Relaxed point defects in Mg2SSe3 (R-3)

Each is one defect in a periodic cell, named by the atoms that it adds and removes. Nearby atoms may have rearranged, and its site needn't be the most stable one. Unless it was free, the lattice is the bulk crystal's, which may come from another functional.

One interstitial H atom (HMg16S8Se24, charge +1), relaxed in r2SCAN:
49
Lattice="9.0208 -5.2081 3.7028 -9.0208 -5.2081 3.7028 0 -10.4163 -3.7028" pbc="T T T"
Se 0.969 -12.428 -2.174
Se -2.234 -10.242 -2.207
Se 1.281 -8.567 -2.205
Se -0.977 -13.571 -1.438
S -4.659 -13.112 -0.839
S 4.588 -13.062 -0.808
S 0.019 -5.102 -0.812
Mg -2.668 -11.853 -0.138
Mg 0.015 -7.524 -0.095
Mg 2.469 -11.828 -0.024
Mg -4.5 -7.813 0.01
Mg -2.265 -3.889 0.013
H -0.491 -11.59 0.749
S 0.193 -10.426 0.963
Se 2.244 -7.638 1.443
Se 0.975 -17.672 1.466
Se -2.244 -15.432 1.462
Se 1.321 -13.778 1.464
Se -3.514 -9.878 1.453
Se 5.508 -9.851 1.472
Se -6.749 -7.643 1.478
Se -3.208 -5.957 1.47
Se 5.804 -5.955 1.464
Se -5.776 -14.875 2.245
Se 3.253 -14.896 2.245
Se -2.233 -13.176 2.19
Se 6.771 -13.202 2.243
Se -5.466 -10.98 2.23
Se 3.574 -10.98 2.239
Se -1.26 -7.083 2.213
Se 2.254 -5.4 2.231
Se -6.744 -5.408 2.251
S 0.053 -10.431 3.037
Mg -2.231 -16.918 3.706
Mg 2.208 -16.913 3.714
Mg 0.025 -13.072 3.732
Mg -4.491 -13.016 3.703
Mg -6.731 -9.087 3.723
Mg -2.26 -9.102 3.715
Mg 2.309 -9.108 3.725
Mg -4.508 -5.274 3.717
Mg -9.006 -5.209 3.703
Mg 0.009 -5.222 3.705
Mg 4.524 -5.225 3.702
S 0.001 -15.608 4.49
S -4.492 -7.826 4.494
S 4.492 -7.828 4.469
Se -1.278 -12.277 5.947
Se -0.964 -8.37 5.94

One interstitial H atom (HMg16S8Se24, charge -1), relaxed in r2SCAN:
49
Lattice="9.0208 -5.2081 3.7028 -9.0208 -5.2081 3.7028 0 -10.4163 -3.7028" pbc="T T T"
Mg 0.002 -10.416 -3.621
S -4.467 -13.008 -0.814
S 4.484 -12.992 -0.815
S -0.007 -5.247 -0.815
Mg -2.082 -11.625 -0.057
Mg 2.09 -11.615 -0.056
Mg -0.003 -8.006 -0.056
Mg -4.46 -15.629 0.018
Mg 6.747 -11.674 0.018
Mg -2.281 -3.947 0.018
S 0.001 -10.415 0.371
Se 6.683 -15.409 1.362
Se -7.666 -13.708 1.361
Se 0.988 -2.131 1.365
Se 0.958 -17.654 1.465
Se -2.235 -15.425 1.47
Se 1.266 -13.729 1.47
Se -3.495 -9.856 1.473
Se 5.457 -9.846 1.473
Se 2.232 -7.665 1.469
Se -6.745 -7.625 1.462
Se -3.219 -5.979 1.47
Se 5.791 -5.972 1.464
Se -5.776 -14.858 2.204
Se 3.22 -14.859 2.203
Se -2.241 -13.172 2.21
Se 6.743 -13.198 2.205
Se -5.456 -10.98 2.201
Se 3.51 -10.985 2.204
Se -1.26 -7.092 2.21
Se 2.246 -5.409 2.204
Se -0.957 -3.189 2.202
Se -0.982 -18.721 2.322
Se 7.685 -7.113 2.328
Se -6.696 -5.415 2.325
S 0.002 -10.419 3.375
Mg 2.316 -16.912 3.644
Mg -6.78 -9.172 3.643
Mg 4.471 -5.164 3.643
Mg -4.516 -13.02 3.689
Mg -0.02 -13.012 3.741
Mg 4.516 -13.027 3.689
Mg -2.233 -9.101 3.741
Mg 2.257 -9.14 3.74
Mg 0.006 -5.202 3.689
S 0.001 -15.609 4.485
S -4.495 -7.819 4.485
S 4.498 -7.822 4.486
H 0 -10.422 4.733

One interstitial H atom (HMg16S8Se24, atomic moments summing to 0.6 μB), relaxed in r2SCAN:
49
Lattice="9.0208 -5.2081 3.7028 -9.0208 -5.2081 3.7028 0 -10.4163 -3.7028" pbc="T T T"
Mg 0 -10.417 -3.667
S -4.507 -13.017 -0.805
S 4.511 -13.02 -0.803
S 0.004 -5.208 -0.804
Mg -4.473 -15.634 0.017
Mg -2.237 -11.707 -0.049
Mg 2.23 -11.704 -0.041
Mg 6.755 -11.685 0.016
Mg 0.003 -7.839 -0.047
Mg -2.276 -3.935 0.013
S -0.005 -10.419 0.284
Se 6.727 -15.417 1.413
Se -7.695 -13.745 1.416
Se 0.967 -2.085 1.422
Se 0.965 -17.662 1.473
Se -2.242 -15.431 1.471
Se 1.27 -13.746 1.468
Se -3.514 -9.852 1.471
Se 5.465 -9.849 1.472
Se 2.247 -7.651 1.465
Se -6.757 -7.628 1.47
Se -3.222 -5.97 1.47
Se 5.796 -5.963 1.469
Se -5.773 -14.871 2.222
Se 3.223 -14.862 2.215
Se -2.236 -13.183 2.22
Se 6.75 -13.19 2.222
Se -5.461 -10.983 2.214
Se 3.516 -10.973 2.218
Se -1.273 -7.093 2.22
Se 2.244 -5.402 2.215
Se -0.972 -3.19 2.218
Se -0.978 -18.742 2.295
Se 7.701 -7.102 2.296
Se -6.715 -5.408 2.3
S 0.006 -10.414 3.245
Mg 2.284 -16.907 3.672
Mg -4.506 -13.017 3.696
Mg -0.013 -13.045 3.737
Mg 4.508 -13.02 3.696
Mg -6.759 -9.146 3.673
Mg -2.263 -9.094 3.737
Mg 2.286 -9.111 3.735
Mg 0.002 -5.213 3.695
Mg 4.481 -5.191 3.669
S 0.002 -15.619 4.497
S -4.506 -7.818 4.497
S 4.504 -7.813 4.496
H 0.034 -10.411 4.604
